Relaxed structures from a DFT study of HfBr4 adsorbed on dried amorphous SiO2, with strained, exposed Si and 1.4 free OH per nm²

They can include metastable forms and reference structures, such as a clean host or a free molecule. Learned potentials proposed many of the starting structures, and made any amorphous part.

A slab (Br4H8HfO58Si29), relaxed in r2SCAN+rVV10 with the first 34 atoms held:
100
Lattice="12.0481 0 0 -0.1842 12.0409 0 0 0 31" pbc="T T F"
H 6.495 8.504 5
H 1.397 2.37 5.221
H 5.891 4.253 5.189
H 11.44 11.547 5.236
O 0.269 11.591 5.618
O 0.771 2.226 5.933
O 8.161 3.645 6.092
H 10.633 4.226 6.212
Si 6.606 3.958 6.436
Si 6.571 8.685 6.449
Si 0.771 0.764 6.654
O 7.192 10.182 6.744
H 2.94 4.14 6.884
Si 9.444 3.98 7.027
O 5.941 2.668 7.147
O 7.549 7.546 7.092
O 5.076 8.57 7.086
O 2.237 0.405 7.21
O 6.488 5.182 7.481
O 9.145 0.083 7.704
O 11.695 0.874 7.784
O 9.067 5.368 7.81
O 3.884 10.753 7.875
O 9.703 2.679 7.951
Si 7.654 6.183 7.968
Si 7.948 10.878 8
Si 3.326 0.06 8.346
Si 10.2 1.178 8.301
Si 4.285 9.267 8.312
O 8.806 9.659 8.647
O 2.967 8.441 8.835
O 6.863 11.426 9.101
O 5.329 9.28 9.562
O 2.308 11.819 9.685
Si 2.976 4.294 8.356
O 3.063 5.886 8.525
Si 5.34 2.508 8.635
O 4.485 1.143 8.651
O 4.334 3.7 9.004
O 1.744 3.637 9.205
O 7.393 6.4 9.554
Si 2.861 7.043 9.607
O 6.591 2.653 9.65
O 10.467 1.074 9.869
O 1.408 6.8 10.287
Si 9.115 9.53 10.276
O 9.176 3.246 10.54
O 4.098 7.128 10.663
O 10.533 10.158 10.731
Si 7.073 11.625 10.681
O 8.12 0.941 10.846
Si 7.739 2.518 10.755
Si 1.373 3.32 10.766
O 9.015 7.997 10.784
Si 10.46 2.293 10.922
O 11.812 3.155 10.885
Si 7.734 7.019 11.006
Si 5.048 8.425 10.959
O 7.961 10.342 11.083
Si 2.029 0.292 11.162
O 2.094 1.931 11.229
O 6.456 7.875 11.525
O 0.312 11.911 11.496
O 5.796 11.932 11.64
O 1.784 4.625 11.675
Si 1.219 6.166 11.774
O 4.322 9.391 12.022
Si 11.345 10.753 12.015
O 8.069 5.907 12.148
O 7.242 2.97 12.198
O 10.209 1.59 12.336
O 2.82 11.631 12.251
O 11.754 6.106 12.368
O 0.229 9.554 12.575
O 1.947 7.313 12.693
Si 3.612 10.442 13.031
O 10.26 11.322 13.145
Si 9.336 0.512 13.231
Si 6.26 0.084 13.276
O 7.696 11.715 13.308
Si 1.214 8.582 13.436
Br 4.705 5.182 13.482
Si 8.317 5.646 13.732
Si 7.547 2.63 13.756
O 2.478 9.565 13.877
O 4.843 11.203 13.857
O 6.264 1.578 13.99
Si 11.431 6.357 13.964
O 9.804 6.187 14.108
O 8.83 1.731 14.256
O 7.912 4.156 14.27
O 0.096 7.787 14.38
O 7.298 6.616 14.629
H 7.591 7.522 14.809
O 0.084 5.248 14.908
H 11.708 4.394 15.013
Hf 5.216 6.399 15.598
Br 5.794 8.838 15.936
Br 2.891 6.653 16.389
Br 6.149 4.886 17.298

A slab (Br4H8HfO58Si29), relaxed in r2SCAN+rVV10 with the first 34 atoms held:
100
Lattice="12.0481 0 0 -0.1842 12.0409 0 0 0 31" pbc="T T F"
H 6.495 8.504 5
H 1.397 2.37 5.221
H 5.891 4.253 5.189
H 11.44 11.547 5.236
O 0.269 11.591 5.618
O 0.771 2.226 5.933
O 8.161 3.645 6.092
H 10.633 4.226 6.212
Si 6.606 3.958 6.436
Si 6.571 8.685 6.449
Si 0.771 0.764 6.654
O 7.192 10.182 6.744
H 2.94 4.14 6.884
Si 9.444 3.98 7.027
O 5.941 2.668 7.147
O 7.549 7.546 7.092
O 5.076 8.57 7.086
O 2.237 0.405 7.21
O 6.488 5.182 7.481
O 9.145 0.083 7.704
O 11.695 0.874 7.784
O 9.067 5.368 7.81
O 3.884 10.753 7.875
O 9.703 2.679 7.951
Si 7.654 6.183 7.968
Si 7.948 10.878 8
Si 3.326 0.06 8.346
Si 10.2 1.178 8.301
Si 4.285 9.267 8.312
O 8.806 9.659 8.647
O 2.967 8.441 8.835
O 6.863 11.426 9.101
O 5.329 9.28 9.562
O 2.308 11.819 9.685
Si 2.975 4.293 8.355
O 3.066 5.885 8.522
Si 5.34 2.507 8.636
O 4.485 1.142 8.651
O 4.33 3.697 9.006
O 1.74 3.641 9.204
O 7.392 6.403 9.553
Si 2.862 7.042 9.602
O 6.584 2.653 9.658
O 10.465 1.067 9.869
O 1.401 6.809 10.267
Si 9.112 9.527 10.277
O 9.172 3.241 10.529
O 4.097 7.124 10.662
O 10.527 10.166 10.731
Si 7.071 11.621 10.68
O 8.117 0.934 10.841
Si 7.738 2.512 10.756
Si 1.36 3.321 10.762
O 9.016 7.996 10.783
Si 10.45 2.288 10.92
O 11.804 3.147 10.88
Si 7.74 7.008 11.013
Si 5.051 8.42 10.955
O 7.954 10.335 11.084
Si 2.033 0.296 11.163
O 2.095 1.937 11.227
O 6.455 7.87 11.526
O 0.316 11.915 11.499
O 5.795 11.926 11.643
O 1.743 4.636 11.671
Si 1.187 6.181 11.749
O 4.316 9.388 12.011
Si 11.344 10.758 12.012
O 8.073 5.901 12.149
O 7.257 2.951 12.206
O 10.197 1.593 12.337
O 11.718 6.154 12.325
O 2.828 11.639 12.255
O 0.232 9.556 12.56
O 1.938 7.304 12.682
Si 3.613 10.437 13.024
Br 4.668 4.793 13.112
O 10.265 11.326 13.148
Si 9.336 0.512 13.238
Si 6.264 0.078 13.276
O 7.698 11.708 13.311
Si 1.208 8.579 13.421
Si 7.559 2.639 13.771
Si 8.269 5.69 13.767
Si 11.404 6.369 13.93
O 2.478 9.558 13.87
O 4.86 11.169 13.863
O 6.264 1.572 13.988
O 9.799 6.184 14.108
O 8.83 1.719 14.273
O 7.919 4.159 14.274
O 0.095 7.788 14.37
H 7.268 7.549 14.512
O 7.234 6.596 14.62
O 0.118 5.249 14.823
H 11.794 4.365 14.871
Br 2.153 2.472 15.14
Hf 3.813 4.285 15.339
Br 2.956 6.342 16.342
Br 5.617 3.498 16.798

A slab (Br4H8HfO58Si29), relaxed in r2SCAN+rVV10 with the first 34 atoms held:
100
Lattice="12.0481 0 0 -0.1842 12.0409 0 0 0 31" pbc="T T F"
H 6.495 8.504 5
H 1.397 2.37 5.221
H 5.891 4.253 5.189
H 11.44 11.547 5.236
O 0.269 11.591 5.618
O 0.771 2.226 5.933
O 8.161 3.645 6.092
H 10.633 4.226 6.212
Si 6.606 3.958 6.436
Si 6.571 8.685 6.449
Si 0.771 0.764 6.654
O 7.192 10.182 6.744
H 2.94 4.14 6.884
Si 9.444 3.98 7.027
O 5.941 2.668 7.147
O 7.549 7.546 7.092
O 5.076 8.57 7.086
O 2.237 0.405 7.21
O 6.488 5.182 7.481
O 9.145 0.083 7.704
O 11.695 0.874 7.784
O 9.067 5.368 7.81
O 3.884 10.753 7.875
O 9.703 2.679 7.951
Si 7.654 6.183 7.968
Si 7.948 10.878 8
Si 3.326 0.06 8.346
Si 10.2 1.178 8.301
Si 4.285 9.267 8.312
O 8.806 9.659 8.647
O 2.967 8.441 8.835
O 6.863 11.426 9.101
O 5.329 9.28 9.562
O 2.308 11.819 9.685
Si 2.861 4.254 8.378
O 2.87 5.852 8.546
Si 5.318 2.547 8.64
O 4.491 1.151 8.664
O 4.253 3.697 8.993
O 1.646 3.553 9.252
O 7.405 6.482 9.533
Si 2.855 7.033 9.625
O 6.569 2.803 9.651
O 10.264 1.002 9.905
Si 9.353 9.585 10.177
O 10.907 9.957 10.401
O 1.476 6.842 10.462
O 4.202 7.031 10.55
O 9.07 8.116 10.746
Si 7.189 11.587 10.658
Si 1.278 3.208 10.826
Si 7.531 2.636 10.935
O 9.084 3.144 10.88
Si 7.78 7.161 10.947
Si 5.05 8.386 10.91
O 11.732 2.876 11.021
O 8.476 10.678 10.994
O 7.716 1.046 11.078
Si 10.318 2.082 11.114
Si 2.146 0.253 11.204
O 2.129 1.886 11.278
O 6.5 8.004 11.492
O 0.452 11.789 11.528
O 1.679 4.539 11.701
O 5.988 11.231 11.663
Si 11.643 10.44 11.771
Si 1.29 6.115 11.912
O 4.129 9.221 11.922
O 8.179 6.088 12.064
O 0.62 9.275 12.222
O 6.839 3.231 12.269
O 3.006 11.619 12.265
O 10.02 1.245 12.513
O 11.869 6.183 12.601
O 2.168 7.117 12.882
O 10.463 10.753 12.867
Si 3.698 10.33 13.008
Si 6.214 11.651 13.233
Si 9.434 11.918 13.343
Si 1.468 8.517 13.396
O 7.847 11.499 13.492
O 5.992 1.127 13.582
Si 8.619 6.199 13.624
Si 6.723 2.562 13.748
O 9.845 7.253 13.845
O 2.587 9.561 13.935
O 5.016 10.754 13.894
O 9.187 4.738 14
Si 11.38 6.804 14.049
Br 0.219 2.835 14.374
O 8.136 2.329 14.463
O 0.331 8.036 14.457
H 6.633 6.156 14.632
O 7.414 6.715 14.561
Br 5.401 3.864 14.932
Hf 9.811 3.232 14.98
O 11.4 5.72 15.269
Br 10.187 0.231 15.486
H 0.204 5.469 15.636
Br 9.525 3.67 17.39
